Relaxed structures: amorphous Sn64Zn31In5 oxide

A learned potential made each cell by melting and quenching, and DFT then relaxed it at 0 K.

A cell of the glass, with its volume free (In2O63Sn24Zn12), relaxed in r2SCAN+rVV10:
101
Lattice="10.8744 0 0 0 10.8744 0 0 0 10.8744" pbc="T T T"
O 6.577 2.889 0.173
Sn 3.385 9.075 0.239
Sn 6.001 0.899 0.261
Sn 9.637 7.241 0.52
Sn 9.382 0.315 0.612
O 5.149 9.694 0.913
Sn 2.111 5.549 1.013
O 3.185 7.279 0.989
O 9.532 2.375 1.105
Sn 5.751 4.464 1.232
Sn 2.559 2.275 1.328
O 4.325 1.355 1.384
O 3.707 4.162 1.442
O 7.795 4.837 1.547
O 0.397 6.551 1.547
O 1.175 3.766 1.636
O 5.596 6.484 1.839
O 2.615 10.129 1.892
O 6.551 0.46 2.227
O 0.963 1.298 2.241
O 8.991 7.589 2.404
O 9.912 10.491 2.398
Zn 7.355 6.699 2.583
Sn 4.64 10.631 2.698
Sn 10.639 2.907 2.759
Zn 4.017 7.106 2.945
O 5.842 3.711 3.141
O 2.366 5.879 3.094
Sn 1.016 10.373 3.229
Zn 6.644 1.892 3.372
O 3.04 2.309 3.499
O 8.758 2.459 3.541
Sn 0.446 6.552 3.517
O 4.31 8.869 3.596
O 10.282 4.751 3.728
O 0.533 8.493 3.749
Zn 9.226 9.125 3.708
In 3.727 4.19 3.75
In 7.822 4.249 4.297
O 7.326 6.156 4.406
O 4.954 0.347 4.702
O 7.901 10.622 4.655
O 0.205 2.43 4.829
O 4.34 5.87 4.812
O 2.304 10.648 4.909
O 10.616 10.706 4.856
Sn 9.213 1.209 5.062
O 6.928 2.431 5.226
Zn 2.426 1.896 5.333
O 2.164 4.154 5.483
O 0.589 6.275 5.54
O 8.949 8.272 5.49
Sn 4.003 9.503 5.506
Zn 5.95 6.664 5.596
Sn 0.122 4.249 5.803
O 5.801 8.571 5.851
O 8.964 4.149 6.128
O 3.068 7.87 6.148
Sn 2.902 5.866 6.345
Sn 7.542 9.437 6.256
Sn 5.633 1.518 6.379
Zn 0.875 10.641 6.407
Zn 10.485 7.712 6.495
O 3.773 1.865 6.882
O 9.165 1.38 6.998
O 6.537 0.021 7.241
O 4.025 4.646 7.436
O 6.407 6.165 7.445
O 0.287 9.205 7.521
O 3.771 10.05 7.468
O 1.369 1.126 7.671
O 6.407 2.833 7.821
Sn 8.459 3.075 7.752
O 0.284 4 7.808
O 9.777 6.516 7.901
O 1.904 6.603 7.939
Zn 2.974 8.265 8.157
O 7.558 8.716 8.156
Sn 5.633 4.607 8.477
Sn 3.111 0.823 8.605
Sn 7.951 6.787 8.555
Zn 5.701 9.68 8.605
O 7.739 4.656 9.027
Sn 0.462 5.677 9.007
Zn 0.464 2.177 9.107
O 9.418 2.677 9.422
O 4.898 0.495 9.502
Sn 0.189 9.449 9.46
O 4.588 8.284 9.551
O 2.239 9.746 9.623
O 0.39 7.513 10.019
O 10.817 0.453 10.095
O 1.888 4.868 10.099
O 2.32 1.954 10.167
O 5.313 5.313 10.289
O 7.723 0.321 10.444
O 9.872 5.345 10.521
O 7.711 7.133 10.513
Zn 5.701 7.231 10.815
O 9.603 9.199 10.847
Sn 8.574 3.81 10.858

A cell of the glass, with its volume free (In2O62Sn24Zn11), relaxed in r2SCAN+rVV10:
99
Lattice="10.8484 0 0 0 10.8484 0 0 0 10.8484" pbc="T T T"
Zn 4.281 0.734 0.023
Zn 3.031 3.635 0.098
O 6.133 2.82 0.4
O 7.028 7.597 0.48
O 0.48 0.671 0.641
Sn 7.446 1.237 0.773
O 1.11 3.6 0.835
O 9.713 5.654 0.829
Sn 2.862 8.651 0.868
Sn 5.388 6.559 1.136
O 8.363 10.368 1.388
Sn 10.359 9.886 1.494
O 4.06 1.692 1.734
O 9.369 2.327 1.655
O 3.627 4.356 1.816
O 1.248 6.029 1.916
O 1.223 8.875 2.005
Zn 7.717 8.683 2.082
Sn 5.34 3.229 2.241
O 3.892 7.427 2.165
O 6.181 5.113 2.342
O 9.549 8.138 2.256
O 3.577 10.012 2.406
O 6.846 1.851 2.63
Sn 10.153 6.195 2.664
Sn 1.915 4.305 2.867
O 6.325 7.806 3.053
O 10.417 0.091 3.253
O 1.744 2.236 3.322
Sn 10.545 2.161 3.303
Sn 3.426 1.015 3.486
O 10.749 4.187 3.454
Sn 4.76 8.89 3.555
Zn 1.552 8.17 3.805
Zn 6.648 6.017 4.036
O 8.567 6.027 3.963
O 4.528 2.808 4.135
O 5.272 10.771 4.228
Zn 7.008 1.013 4.31
O 0.256 6.834 4.346
O 2.548 5.079 4.59
O 3.362 8.08 4.748
O 8.006 10.222 4.873
O 2.868 0.184 5.221
Sn 9.948 10.512 5.212
O 10.197 1.657 5.257
O 0.705 9.335 5.26
O 5.513 5.582 5.561
Sn 9.61 6.47 5.604
O 6.892 2.35 5.68
O 5.984 8.5 5.775
Sn 5.233 3.481 5.991
Sn 4.41 7.294 6.332
In 4.82 10.765 6.318
Sn 1.912 4.976 6.425
O 9.3 8.247 6.441
Sn 2.04 9.79 6.627
Sn 7.56 9.375 6.734
O 10.845 5.471 6.841
O 8.218 5.754 6.807
O 4.427 1.818 6.856
O 1.394 3.075 6.865
Zn 10.628 2.078 7.183
O 3.675 4.228 7.169
O 3.811 9.138 7.207
O 2.65 6.708 7.255
O 9.394 10.59 7.251
O 6.528 0.058 7.505
O 9.095 3.12 7.488
Zn 6.566 5.618 7.741
In 7.491 1.918 7.763
O 2.25 0.472 7.913
O 6.178 3.633 7.907
Sn 2.906 2.41 7.966
O 5.183 6.848 8.125
O 0.903 9.165 8.168
Sn 9.357 4.914 8.272
Sn 9.829 8.659 8.515
O 7.764 8.654 8.653
O 0.344 1.627 9.052
O 9.996 6.761 9.212
Sn 3.533 6.509 9.277
O 7.69 5.213 9.422
O 2.28 4.908 9.5
Sn 1.129 10.73 9.621
O 10.518 4.166 9.674
O 3.528 2.221 9.801
Zn 6.17 4.017 9.835
O 8.488 1.793 9.982
Zn 6.324 9.049 10.053
O 10.399 9.481 10.276
O 1.965 7.292 10.413
O 4.824 5.357 10.461
O 4.516 8.022 10.518
O 2.833 10.234 10.497
Zn 8.435 6.563 10.582
Sn 10.389 2.424 10.746
Sn 0.74 5.566 10.753
O 6.041 10.811 10.785

A cell of the glass, with its volume free (In2O63Sn24Zn12), relaxed in r2SCAN+rVV10:
101
Lattice="10.6938 0 0 0 10.6938 0 0 0 10.6938" pbc="T T T"
O 10.307 4.823 0.023
O 1.068 1.846 0.2
O 6.33 8.201 0.221
Sn 0.105 8.661 0.282
O 7.661 10.495 0.527
Sn 5.52 10.054 0.648
O 7.894 5.825 0.714
Sn 5.874 5.876 0.688
Sn 2.724 2.728 0.89
O 9.001 2.578 0.99
Sn 3.15 7.781 0.964
Zn 8.123 7.951 1.155
O 1.711 9.242 1.393
O 10.265 10.557 1.438
Zn 9.343 4.451 1.79
O 10.052 7.531 1.788
Sn 8.541 0.815 1.978
O 5.769 0.863 1.963
O 4.805 6.856 2.093
O 2.756 1.063 2.184
O 5.53 4.405 2.233
O 4.378 9.324 2.293
O 2.325 6.622 2.404
O 2.666 3.749 2.574
Sn 1.127 10.691 2.797
O 7.315 8.217 2.862
Zn 3.838 5.327 3.018
O 0.136 4.874 3.144
Sn 0.596 6.99 3.269
Sn 4.367 0.503 3.393
O 8.125 4.686 3.367
O 8.007 2.052 3.515
Sn 6.545 3.419 3.633
O 0.339 1.855 3.731
Zn 7.882 6.575 3.672
Sn 5.471 8.148 3.668
O 9.055 10.497 3.773
O 0.702 9.053 3.924
O 4.866 2.346 4.074
Sn 1.47 3.682 4.177
O 2.696 0.03 4.544
O 9.636 6.984 4.459
O 5.613 10.025 4.539
O 6.182 6.463 4.683
O 3.813 7.744 4.688
Zn 9.291 8.905 4.784
Zn 9.302 4.591 4.893
O 3.323 4.825 4.909
Sn 9.456 1.314 4.992
Zn 2.257 8.91 5.192
O 1.399 6.927 5.274
O 0.457 4.703 5.745
O 7.564 8.561 5.72
O 2.183 2.592 5.795
O 6.508 3.642 5.766
In 4.339 3.135 5.915
O 9.404 3.002 6.093
O 7.866 1.008 6.239
Sn 3.228 6.474 6.166
O 0.133 0.587 6.416
Zn 2.183 0.7 6.365
O 8.516 5.737 6.4
Sn 10.409 6.636 6.428
Sn 6.519 10.184 6.384
Sn 6.76 6.84 6.595
O 5.085 0.938 6.698
O 10.193 8.621 6.654
Zn 0.656 3.228 6.976
O 4.975 5.88 7.124
O 2.667 8.252 7.053
Sn 7.736 2.915 7.259
O 5.657 8.591 7.398
O 4.068 3.264 7.946
Sn 9.98 10.18 7.905
O 2.539 5.6 7.951
O 7.988 9.893 8.133
O 2.934 0.339 8.155
O 10.479 6.205 8.382
In 3.903 9.044 8.432
Sn 4.686 1.48 8.626
O 7.235 6.648 8.564
O 6.62 2.162 8.693
O 9.428 1.292 8.825
O 0.847 3.499 8.778
O 8.691 3.916 8.793
Sn 4.267 5.04 8.918
Zn 7.146 8.508 9.171
O 0.578 9.826 9.391
O 5.643 10.509 9.361
Zn 7.622 0.686 9.476
Sn 1.268 5.395 9.542
Sn 8.787 5.837 9.522
Zn 2.105 0.283 10.026
Sn 10.127 2.753 9.999
O 5.809 4.482 9.986
O 9.117 7.939 10.058
O 4.266 6.699 10.191
O 1.52 7.209 10.42
O 3.854 1.562 10.458
O 2.835 4.437 10.467
O 3.638 9.375 10.451

A cell of the glass, with its volume free (In2O62Sn24Zn11), relaxed in r2SCAN+rVV10:
99
Lattice="10.6728 0 0 0 10.6728 0 0 0 10.6728" pbc="T T T"
O 3.014 1.695 0.144
Zn 2.932 10.365 0.113
Sn 10.039 10.652 0.059
O 0.782 4.376 0.158
O 8.232 0.982 0.322
O 4.923 10.365 0.54
O 3.609 4.461 0.595
O 4.541 7.539 0.623
O 8.667 3.579 0.664
O 1.782 6.908 0.944
Sn 2.059 3.18 1.066
O 9.024 6.446 1.237
Zn 0.191 5.875 1.295
O 5.882 2.496 1.454
O 6.322 5.369 1.499
O 6.798 8.492 1.628
Sn 8.765 8.344 1.766
Zn 1.55 8.712 1.8
O 10.226 9.7 1.83
Sn 7.811 2.066 1.987
O 0.801 2.106 2.236
O 2.697 10.369 2.158
Sn 4.915 4.05 2.26
Sn 5.568 7.099 2.407
Sn 4.843 10.403 2.546
O 3.225 2.998 2.737
O 6.719 0.491 2.978
O 4.178 5.749 3.018
O 0.418 4.949 3.062
O 9.237 1.155 3.156
O 0.843 7.907 3.416
O 4.697 8.649 3.418
Sn 2.164 1.318 3.517
O 8.093 3.499 3.509
In 10.152 3.124 3.755
O 8.735 8.77 3.826
O 4.096 0.834 4.005
O 6.513 6.674 4.205
O 5.598 3.739 4.288
Sn 8.107 0.043 4.44
Sn 1.161 6.15 4.412
O 1.452 10.555 4.732
O 1.191 2.776 4.841
Zn 8.158 7.149 5.041
Sn 0.155 8.955 4.958
Zn 4.7 2.223 5.142
In 4.777 5.648 5.078
O 2.879 6.826 5.058
Zn 5.066 8.749 5.289
Sn 7.372 3.547 5.533
O 10.144 7.065 5.469
O 6.637 9.997 5.591
O 8.525 1.808 5.674
O 8.967 4.713 5.841
O 9.534 10.136 5.857
O 3.164 1.851 6.216
O 1.118 5.325 6.272
O 3.676 4.481 6.469
O 4.847 7.264 6.523
O 4.268 10.018 6.548
Sn 2.413 0.042 6.582
O 6.013 2.3 6.609
Sn 1.878 3.387 6.723
O 1.399 8.904 6.654
O 6.302 4.907 6.864
Zn 2.909 6.556 7.005
O 7.896 7.333 7.059
Sn 9.569 0.96 7.263
O 0.873 1.411 7.256
Sn 9.973 5.67 7.316
Sn 5.943 0.051 7.393
Sn 6.107 6.744 7.937
O 0.375 3.974 8.042
O 7.89 10.63 7.98
Sn 4.946 3.712 8.06
O 10.207 7.471 8.363
O 8.871 2.385 8.455
O 3.006 3.172 8.533
Sn 8.443 8.668 8.522
O 6.156 8.899 8.542
O 10.192 10.106 8.634
O 2.532 10.365 8.631
Sn 1.139 8.738 8.688
O 2.391 7.161 8.772
O 5.504 1.341 8.878
O 4.571 5.692 8.869
Zn 1.998 1.575 9.075
O 9.041 5.111 9.137
Zn 7.313 1.957 9.481
O 6.4 3.758 9.563
Sn 10.049 3.429 9.715
O 7.099 6.913 9.687
O 0.34 1.688 10.218
Sn 3.272 6.283 10.418
Zn 5.915 8.745 10.486
O 8.729 9.038 10.46
Sn 7.619 5.215 10.635
O 1.177 9.453 10.586
Zn 4.933 1.651 10.664

A cell of the glass, with its volume free (In2O63Sn24Zn12), relaxed in r2SCAN+rVV10:
101
Lattice="10.8692 0 0 0 10.8692 0 0 0 10.8692" pbc="T T T"
O 6.52 8.591 0.065
O 3.848 9.082 0.211
Sn 4.007 4.928 0.323
Zn 8.067 9.81 0.449
Sn 9.934 4.984 0.53
O 7.536 0.728 0.629
Zn 2.362 7.949 0.74
O 10.257 0.822 0.793
O 4.705 0.528 0.926
O 5.812 5.725 0.862
O 4.888 3.28 1.239
Sn 7.306 7.083 1.287
O 0.757 4.094 1.394
Sn 0.813 2.14 1.458
O 8.841 3.569 1.691
Zn 10.253 8.254 1.792
Zn 4.956 9.046 1.838
Sn 6.806 4.047 1.87
O 10.404 6.338 1.911
O 8.435 8.602 1.912
O 1.199 8.704 1.999
Sn 8.679 1.531 2.088
O 2.565 1.896 2.196
O 3.163 5.162 2.229
O 7.753 5.686 2.732
Zn 4.013 0.761 2.819
Zn 1.001 5.452 2.771
O 6.064 7.693 2.8
O 6.91 2.218 2.921
Zn 3.676 3.402 2.942
O 10.434 1.99 3.088
O 3.573 8.224 3.258
O 8.699 10.85 3.324
O 5.47 10.32 3.387
O 5.722 4.375 3.761
Zn 3.554 6.277 3.789
Sn 1.655 8.554 3.984
O 2.721 10.579 4.099
Sn 6.44 6.267 4.179
O 4.293 2.139 4.332
O 1.654 6.383 4.315
Sn 7.279 10.16 4.398
O 10.805 9.037 4.703
Sn 6.246 2.669 4.899
Sn 10.176 2.862 4.856
Sn 4.289 9.424 4.86
O 1.395 3.01 5.036
O 8.11 3.432 5.236
O 10.356 4.827 5.181
O 4.77 6.368 5.252
O 6.112 8.739 5.401
In 2.586 1.366 5.613
O 6.679 0.786 5.653
O 7.655 6.507 5.69
Zn 1.4 4.901 5.848
O 2.788 8.395 5.779
O 9.81 1.268 5.901
O 8.489 9.44 5.877
Sn 10.311 10.289 6.157
O 4.118 10.721 6.477
In 8.921 5.093 6.64
O 1.365 10.731 6.682
O 5.217 2.595 6.892
Sn 7.408 8.078 6.961
Zn 4.545 6.526 7.133
O 3.069 5.221 7.3
Sn 5.784 0.576 7.52
O 2.349 2.305 7.623
Sn 2.394 9.271 7.572
O 0.496 4.674 7.74
O 8.971 7.073 7.778
O 1.126 7.652 7.998
O 6.664 9.588 8.074
O 10.146 9.704 8.12
Sn 3.911 3.458 8.207
O 7.947 4.232 8.151
O 3.766 7.993 8.243
O 6.164 7 8.272
O 10.266 1.495 8.579
Sn 0.796 2.952 8.833
O 6.922 1.381 8.948
Sn 1.81 5.909 8.867
Sn 10.221 7.853 9.034
O 4.546 10.504 8.988
Zn 8.496 2.671 9.133
O 4.938 4.746 9.352
Zn 6.908 5.207 9.44
Sn 5.282 8.635 9.379
O 1.79 9.987 9.476
O 4.23 2.035 9.653
O 2.359 4.079 9.727
Sn 10.796 0.014 9.789
O 10.15 3.501 10.078
O 0.178 6.344 10.072
Sn 3.275 0.294 10.387
O 1.528 1.461 10.426
O 2.951 6.522 10.496
O 9.933 9.162 10.584
Sn 5.946 1.807 10.734
O 7.098 3.423 10.725
O 8.332 6.108 10.688
